Relaxed structures: P63mc AlN(0001)A on P63/mmc GaS(0001)

4 cells of AlN(0001)A on 3 of GaS(0001), with [2-1-10] along [1-100]; the film is strained by −0.1% and −0.1% in the plane and +0.1% along its normal. The learned potential PET-MAD placed the film on the substrate, for up to three pairs of terminations. DFT then relaxed up to 6 Å on each side of the interface, with the rest of the substrate held and the rest of the film rigid, and the same atoms of each slab alone.

The strained slab of P63mc AlN(0001)A alone (36 Al and 36 N atoms), relaxed in r2SCAN+rVV10:
72
Lattice="0 6.198 0 -5.3676 -3.099 0 0 0 35.84" pbc="T T F"
N -4.474 1.544 7.109
Al -3.687 0.181 8.18
Al -3.687 2.907 8.18
Al -0.68 4.643 8.179
N -2.684 4.643 8.557
Al -0.895 1.544 8.855
N -0.012 0.014 9.035
N -2.662 1.544 9.034
N -0.013 3.074 9.034
Al -2.684 4.644 10.658
Al -5.354 0.02 10.894
Al -2.712 1.545 10.894
Al -5.354 3.07 10.895
N -3.564 -0.031 11.426
N -0.895 1.545 11.434
N -3.564 3.12 11.426
N -0.925 4.644 11.426
Al -3.578 -0.004 13.325
Al -0.894 1.545 13.325
Al -3.578 3.095 13.325
Al -0.894 4.644 13.325
N -2.684 1.545 13.916
N 0 3.095 13.916
N -2.684 4.644 13.916
N 0 6.194 13.916
Al -2.685 1.547 15.814
Al -0.001 3.096 15.814
Al -2.685 4.646 15.814
Al -0.001 6.195 15.814
N -3.58 -0.003 16.404
N -0.896 1.547 16.404
N -3.58 3.096 16.404
N -0.896 4.646 16.404
Al -3.578 -0.004 18.3
Al -0.894 1.545 18.3
Al -3.578 3.095 18.3
Al -0.894 4.644 18.3
N -2.684 1.545 18.891
N 0 3.095 18.891
N -2.684 4.644 18.891
N 0 6.194 18.891
Al -2.685 1.547 20.788
Al -0.001 3.096 20.788
Al -2.685 4.646 20.788
Al -0.001 6.195 20.788
N -3.58 -0.003 21.379
N -0.896 1.547 21.379
N -3.58 3.096 21.379
N -0.896 4.646 21.379
Al -3.578 -0.004 23.275
Al -0.894 1.545 23.275
Al -3.578 3.095 23.275
Al -0.894 4.644 23.275
N -2.684 1.545 23.865
N 0 3.095 23.865
N -2.684 4.644 23.865
N 0 6.194 23.865
Al -0.002 3.093 25.737
Al -2.7 1.568 25.762
Al -5.34 3.093 25.762
Al -2.7 4.618 25.762
N -3.605 -0.006 26.338
N -0.883 1.565 26.34
N -3.579 3.093 26.31
N -0.883 4.62 26.338
Al -3.332 -0.01 28.191
Al -1.021 1.327 28.193
Al -1.018 4.854 28.192
Al -3.58 3.091 28.279
N -2.7 1.563 28.73
N -5.343 3.091 28.727
N -2.698 4.616 28.727

The interface (36 Al, 18 Ga, 36 N and 18 S atoms), relaxed in r2SCAN+rVV10:
108
Lattice="0 6.198 0 -5.3676 -3.099 0 0 0 57.6" pbc="T T F"
S -1.789 -1.03 6.864
S -3.578 2.069 6.864
S 0 2.069 6.864
Ga -3.579 -2.063 7.945
Ga -1.789 1.036 7.945
Ga 0 4.135 7.945
Ga -5.366 1.032 10.39
Ga -1.787 1.032 10.39
Ga -3.576 4.131 10.39
S -1.789 -1.033 11.467
S -3.578 2.066 11.467
S 0 2.066 11.467
S -3.578 -2.066 14.618
S -1.789 1.033 14.618
S 0 4.132 14.618
Ga -1.789 -1.033 15.691
Ga -3.578 2.066 15.691
Ga 0 2.066 15.691
Ga -1.789 -1.033 18.128
Ga -3.578 2.066 18.128
Ga 0 2.066 18.128
S -3.578 -2.066 19.202
S -1.789 1.033 19.202
S 0 4.132 19.202
S -1.789 -1.033 22.353
S -3.578 2.066 22.353
S 0 2.066 22.353
Ga -1.79 1.033 23.407
Ga -0.001 4.132 23.386
Ga -3.579 -2.066 23.453
Ga -1.793 1.036 25.83
Ga -0.004 4.136 25.784
Ga -3.583 -2.062 25.928
S -3.6 2.02 26.926
S -0.037 2.112 26.927
S -1.74 5.175 26.927
Al -0.975 -0.512 29.679
Al -3.553 1.092 29.681
Al -0.872 2.527 29.679
N -0.011 4.136 29.944
N -2.725 -0.452 29.967
N -0.052 0.979 29.967
N -2.625 2.579 29.967
Al -5.341 -2.085 31.82
Al -2.735 -0.536 31.818
Al -2.695 2.631 31.82
Al -0.012 4.135 31.923
N -0.92 -0.523 32.438
N -3.591 1.053 32.437
N -0.891 2.579 32.438
N -3.59 -2.063 32.482
Al -3.591 -2.062 34.348
Al -0.911 -0.511 34.337
Al -3.586 1.039 34.337
Al -0.906 2.581 34.337
N -2.696 -0.513 34.936
N -0.012 1.037 34.936
N -2.696 2.586 34.936
N -0.012 4.136 34.936
Al -2.697 -0.511 36.833
Al -0.013 1.038 36.833
Al -2.697 2.588 36.833
Al -0.013 4.137 36.833
N -3.592 -2.061 37.424
N -0.908 -0.511 37.424
N -3.592 1.038 37.424
N -0.908 2.588 37.424
Al -3.59 -2.062 39.32
Al -0.906 -0.513 39.32
Al -3.59 1.036 39.32
Al -0.906 2.586 39.32
N -2.696 -0.513 39.91
N -0.012 1.037 39.91
N -2.696 2.586 39.91
N -0.012 4.136 39.91
Al -2.697 -0.511 41.808
Al -0.013 1.038 41.808
Al -2.697 2.588 41.808
Al -0.013 4.137 41.808
N -3.592 -2.061 42.398
N -0.908 -0.511 42.398
N -3.592 1.038 42.398
N -0.908 2.588 42.398
Al -3.59 -2.062 44.294
Al -0.906 -0.513 44.294
Al -3.59 1.036 44.294
Al -0.906 2.586 44.294
N -2.696 -0.513 44.885
N -0.012 1.037 44.885
N -2.696 2.586 44.885
N -0.012 4.136 44.885
Al -5.366 -2.065 46.779
Al -2.704 -0.527 46.779
Al -2.704 2.596 46.779
Al -0.014 4.134 46.761
N -0.914 -0.505 47.316
N -3.581 1.034 47.317
N -0.912 2.575 47.316
N -3.591 -2.064 47.52
Al -3.691 1.031 49.181
Al -0.856 2.668 49.179
Al -0.858 5.594 49.179
Al -3.591 -2.067 49.537
N -0.013 4.132 49.698
N -2.634 -0.41 49.94
N -0.138 1.032 49.938
N -2.634 2.473 49.938
Al -1.8 1.033 50.781

The strained slab of P63mc AlN(0001)A alone (36 Al and 36 N atoms), relaxed in r2SCAN+rVV10:
72
Lattice="0 6.198 0 -5.3676 -3.099 0 0 0 34.56" pbc="T T F"
Al -0.929 2.552 6.75
Al -0.931 -0.475 6.75
Al -3.549 1.037 6.752
N -2.682 -0.485 6.993
N -0.048 1.038 6.993
N -2.681 2.559 6.993
N -0.014 4.137 6.97
Al -5.336 -2.061 8.842
Al -2.72 -0.552 8.841
Al -2.72 2.627 8.842
Al -0.014 4.137 8.958
N -3.592 -2.061 9.518
N -0.908 -0.512 9.464
N -3.592 1.038 9.463
N -0.908 2.588 9.464
Al -3.591 -2.061 11.38
Al -0.91 -0.507 11.366
Al -3.587 1.038 11.365
Al -0.91 2.583 11.366
N -2.697 -0.511 11.968
N -0.013 1.038 11.968
N -2.697 2.587 11.968
N -0.013 4.137 11.968
Al -2.698 -0.51 13.866
Al -0.014 1.04 13.866
Al -2.698 2.589 13.866
Al -0.014 4.139 13.866
N -3.592 -2.059 14.456
N -0.908 -0.51 14.456
N -3.592 1.039 14.456
N -0.908 2.589 14.456
Al -3.591 -2.061 16.352
Al -0.907 -0.512 16.352
Al -3.591 1.038 16.352
Al -0.907 2.587 16.352
N -2.697 -0.511 16.942
N -0.013 1.038 16.942
N -2.697 2.587 16.942
N -0.013 4.137 16.942
Al -2.698 -0.51 18.84
Al -0.014 1.04 18.84
Al -2.698 2.589 18.84
Al -0.014 4.139 18.84
N -3.592 -2.059 19.431
N -0.908 -0.51 19.431
N -3.592 1.039 19.431
N -0.908 2.589 19.431
Al -3.591 -2.061 21.327
Al -0.907 -0.512 21.327
Al -3.591 1.038 21.327
Al -0.907 2.587 21.327
N -2.697 -0.511 21.917
N -0.013 1.038 21.917
N -2.697 2.587 21.917
N -0.013 4.137 21.917
Al -5.367 -2.063 23.811
Al -2.705 -0.525 23.811
Al -2.704 2.598 23.812
Al -0.014 4.136 23.794
N -0.914 -0.503 24.349
N -3.582 1.036 24.349
N -0.913 2.576 24.348
N -3.591 -2.063 24.553
Al -3.692 1.033 26.213
Al -0.856 2.67 26.212
Al -0.858 5.595 26.211
Al -3.591 -2.065 26.569
N -0.014 4.133 26.73
N -2.635 -0.409 26.972
N -0.138 1.033 26.971
N -2.634 2.474 26.97
Al -1.8 1.034 27.813
